Relaxed surfaces of NiPt2Rh3 (P4/mmm)

Miller indices refer to the conventional cell with roughly a = 2.7 Å, c = 11.3 Å. A slab's termination, or an adsorbate's site, needn't be the most stable one. Unless it was free, the lattice is the bulk crystal's, which may come from another functional.

A (103) slab (5 Ni, 10 Pt and 15 Rh atoms, net moment 12.2 μB), relaxed in r2SCAN:
30
Lattice="2.7109 0 0 0 13.887 0 0 0 23.2486" pbc="T T F"
Pt 1.355 0.655 7.2
Ni 0 12.265 7.234
Rh 0 3.018 7.274
Rh 1.355 5.316 7.281
Rh 0 7.628 7.255
Pt 1.355 10.064 7.279
Rh 1.355 3.75 9.444
Rh 0 6.051 9.42
Ni 0 10.685 9.392
Pt 1.355 12.938 9.385
Rh 0 1.452 9.451
Pt 1.355 8.436 9.488
Pt 1.355 11.344 11.542
Rh 1.355 2.181 11.624
Rh 0 4.472 11.607
Ni 0 9.124 11.624
Rh 0 13.776 11.641
Pt 1.355 6.904 11.707
Rh 1.355 0.612 13.804
Rh 0 2.91 13.798
Pt 1.355 9.812 13.761
Rh 0 12.197 13.829
Pt 1.355 5.31 13.864
Ni 0 7.563 13.856
Rh 0 1.343 15.974
Pt 1.355 3.706 16.049
Ni 0 5.984 16.015
Pt 1.355 8.184 15.97
Rh 0 10.621 15.994
Rh 1.355 12.932 15.967

A (102) slab (10 Ni, 20 Pt and 30 Rh atoms, net moment 26.1 μB), relaxed in r2SCAN:
60
Lattice="2.7109 0 0 0 24.9883 0 0 0 26.5518" pbc="T T F"
Rh 1.355 4.358 7.318
Rh 0 2.16 7.663
Rh 0 14.597 7.677
Pt 1.355 12.299 7.958
Pt 1.355 24.831 7.995
Ni 0 10.104 8.4
Ni 0 22.616 8.425
Pt 1.355 7.961 8.809
Pt 1.355 20.473 8.832
Rh 0 5.618 9.152
Rh 0 18.098 9.201
Rh 1.355 15.844 9.537
Rh 1.355 3.3 9.67
Rh 0 13.531 10.031
Rh 0 1.015 10.089
Pt 1.355 11.137 10.41
Pt 1.355 23.647 10.431
Ni 0 8.924 10.797
Ni 0 21.435 10.822
Pt 1.355 6.723 11.283
Pt 1.355 19.231 11.281
Rh 0 16.866 11.601
Rh 0 4.377 11.663
Rh 1.355 14.629 12.024
Rh 1.355 2.131 12.076
Rh 0 12.371 12.449
Rh 0 24.85 12.516
Pt 1.355 9.94 12.804
Pt 1.355 22.446 12.825
Ni 0 7.789 13.276
Ni 0 20.283 13.276
Pt 1.355 5.637 13.748
Pt 1.355 18.119 13.727
Rh 0 15.716 14.035
Rh 0 3.206 14.103
Rh 1.355 0.948 14.528
Rh 1.355 13.446 14.476
Rh 0 11.2 14.889
Rh 0 23.7 14.951
Pt 1.355 8.854 15.269
Pt 1.355 21.335 15.271
Ni 0 19.131 15.729
Ni 0 6.653 15.755
Pt 1.355 4.44 16.142
Pt 1.355 16.918 16.121
Rh 0 2.046 16.521
Rh 0 14.562 16.463
Rh 1.355 12.277 16.882
Rh 1.355 24.721 17.015
Rh 0 9.96 17.4
Rh 0 22.467 17.351
Pt 1.355 7.616 17.743
Pt 1.355 20.093 17.72
Ni 0 17.949 18.127
Ni 0 5.473 18.152
Pt 1.355 3.278 18.594
Pt 1.355 15.735 18.557
Rh 0 0.98 18.875
Rh 0 13.417 18.889
Rh 1.355 11.219 19.234

A (001) slab (2 Ni, 4 Pt and 6 Rh atoms, net moment 3.2 μB), relaxed in r2SCAN:
12
Lattice="2.7109 0 0 0 5.4218 0 0 0 25.5965" pbc="T T F"
Ni 0 0 7.382
Pt 1.355 1.391 8.959
Pt 1.355 4.031 8.959
Rh 0 2.711 10.903
Rh 0 0 10.964
Rh 1.355 1.355 12.798
Rh 1.355 4.066 12.798
Rh 0 2.711 14.632
Rh 0 0 14.693
Pt 1.355 1.32 16.637
Pt 1.355 4.102 16.637
Ni 0 2.711 18.215

A (100) slab (8 Ni, 16 Pt and 24 Rh atoms, net moment 3.8 μB), relaxed in r2SCAN:
48
Lattice="2.7109 0 0 0 22.5129 0 0 0 25.1837" pbc="T T F"
Rh 0 3.675 7.367
Ni 0 11.256 7.357
Rh 0 18.838 7.367
Pt 1.355 1.723 8.545
Pt 1.355 9.441 8.49
Pt 1.355 13.072 8.49
Pt 1.355 20.79 8.545
Rh 1.355 5.55 8.595
Rh 1.355 16.963 8.595
Rh 0 7.472 9.77
Rh 0 15.041 9.77
Ni 0 0 9.86
Ni 0 11.256 9.872
Rh 0 3.732 9.966
Rh 0 18.781 9.966
Pt 1.355 9.457 11.202
Pt 1.355 13.056 11.202
Pt 1.355 1.73 11.295
Rh 1.355 5.641 11.257
Rh 1.355 16.872 11.257
Pt 1.355 20.783 11.295
Ni 0 11.256 12.527
Rh 0 3.761 12.619
Rh 0 7.496 12.564
Rh 0 15.017 12.564
Rh 0 18.752 12.619
Ni 0 0 12.657
Rh 1.355 5.616 13.927
Pt 1.355 9.526 13.889
Pt 1.355 12.987 13.889
Rh 1.355 16.897 13.927
Pt 1.355 1.8 13.982
Pt 1.355 20.713 13.982
Rh 0 7.525 15.218
Rh 0 14.988 15.218
Ni 0 0 15.312
Ni 0 11.256 15.324
Rh 0 3.784 15.414
Rh 0 18.729 15.414
Rh 1.355 5.706 16.589
Pt 1.355 9.534 16.639
Pt 1.355 12.979 16.639
Rh 1.355 16.806 16.589
Pt 1.355 1.816 16.694
Pt 1.355 20.697 16.694
Ni 0 0 17.827
Rh 0 7.581 17.816
Rh 0 14.932 17.816
